Relaxed structures: Pm-3m LaZn(100) on Cmcm ZrSi2(010)

1 cell of LaZn(100) on 1 of ZrSi2(010), with [001] along [001]; the film is strained by −1.5% and −1.9% in the plane and +2.4% along its normal. The learned potential PET-MAD placed the film on the substrate, for up to three pairs of terminations. DFT then relaxed up to 6 Å on each side of the interface, with the rest of the substrate held and the rest of the film rigid, and the same atoms of each slab alone.

The interface (4 La, 8 Si, 4 Zn and 4 Zr atoms), relaxed in r2SCAN+rVV10:
20
Lattice="3.6636 0 0 0 3.682 0 0 0 43.2" pbc="T T F"
Zr 2.744 3.681 7.521
Si 0.914 1.838 7.858
Si 2.747 1.84 9.545
Zr 0.915 3.68 10.453
Si 2.748 0 12.566
Si 0.916 1.841 12.565
Zr 2.748 1.841 14.703
Si 0.916 0 15.498
Si 2.749 0.001 17.039
Zr 0.917 1.842 17.795
Si 0.918 0.002 19.994
Si 2.749 1.844 20.017
La 2.747 0.004 22.498
Zn 0.926 1.85 24.551
La 2.763 0.011 26.387
Zn 0.929 1.852 28.331
La 2.761 0.011 30.243
Zn 0.937 1.853 32.152
La 2.765 0.004 34.047
Zn 0.937 1.846 35.777

The strained slab of Pm-3m LaZn(100) alone (4 La and 4 Zn atoms), relaxed in r2SCAN+rVV10:
8
Lattice="3.6636 0 0 0 3.682 0 0 0 26.88" pbc="T T F"
La 2.787 0.023 6.894
Zn 0.956 1.864 8.659
La 2.786 0.023 10.6
Zn 0.954 1.863 12.478
La 2.786 0.022 14.39
Zn 0.962 1.863 16.299
La 2.79 0.015 18.194
Zn 0.962 1.857 19.924

The interface (4 La, 8 Si, 4 Zn and 4 Zr atoms), relaxed in r2SCAN+rVV10:
20
Lattice="3.6636 0 0 0 3.682 0 0 0 40.96" pbc="T T F"
Si 2.745 1.839 6.793
Zr 0.913 3.681 7.382
Si 2.746 0.001 9.499
Si 0.916 1.842 9.496
Zr 2.748 1.841 11.647
Si 0.916 0 12.442
Si 2.748 0 13.983
Zr 0.916 1.841 14.778
Si 2.749 1.84 16.953
Si 0.918 3.681 16.951
Zr 2.75 3.68 19.077
Si 0.918 1.839 20.022
Zn 0.918 3.68 21.442
La 2.75 1.839 22.894
Zn 0.918 3.679 24.934
La 2.748 1.837 26.938
Zn 0.916 3.679 28.85
La 2.748 1.837 30.689
Zn 0.92 3.674 32.668
La 2.749 1.83 34.386

The strained slab of Pm-3m LaZn(100) alone (4 La and 4 Zn atoms), relaxed in r2SCAN+rVV10:
8
Lattice="3.6636 0 0 0 3.682 0 0 0 26.88" pbc="T T F"
Zn 0.904 3.674 6.742
La 2.736 1.833 8.575
Zn 0.903 3.675 10.458
La 2.733 1.834 12.486
Zn 0.901 3.675 14.398
La 2.733 1.834 16.237
Zn 0.905 3.671 18.216
La 2.734 1.827 19.935

The interface (4 La, 8 Si, 4 Zn and 4 Zr atoms), relaxed in r2SCAN+rVV10:
20
Lattice="3.6636 0 0 0 3.682 0 0 0 40.96" pbc="T T F"
Si 2.749 0.001 6.734
Si 0.911 1.836 6.732
Zr 2.746 1.838 8.907
Si 0.915 3.68 9.648
Si 2.748 0 11.207
Zr 0.916 1.841 12.002
Si 0.916 0 14.138
Si 2.748 1.841 14.14
Zr 2.748 0.001 16.285
Si 0.916 1.842 17.128
Si 2.748 1.842 18.638
Zr 0.916 0.001 19.343
Zn 2.748 1.844 21.081
La 0.916 0.004 23.018
Zn 2.748 1.845 24.952
La 0.916 0.004 26.906
Zn 2.748 1.845 28.818
La 0.916 0.004 30.657
Zn 2.751 1.841 32.636
La 0.917 3.678 34.355
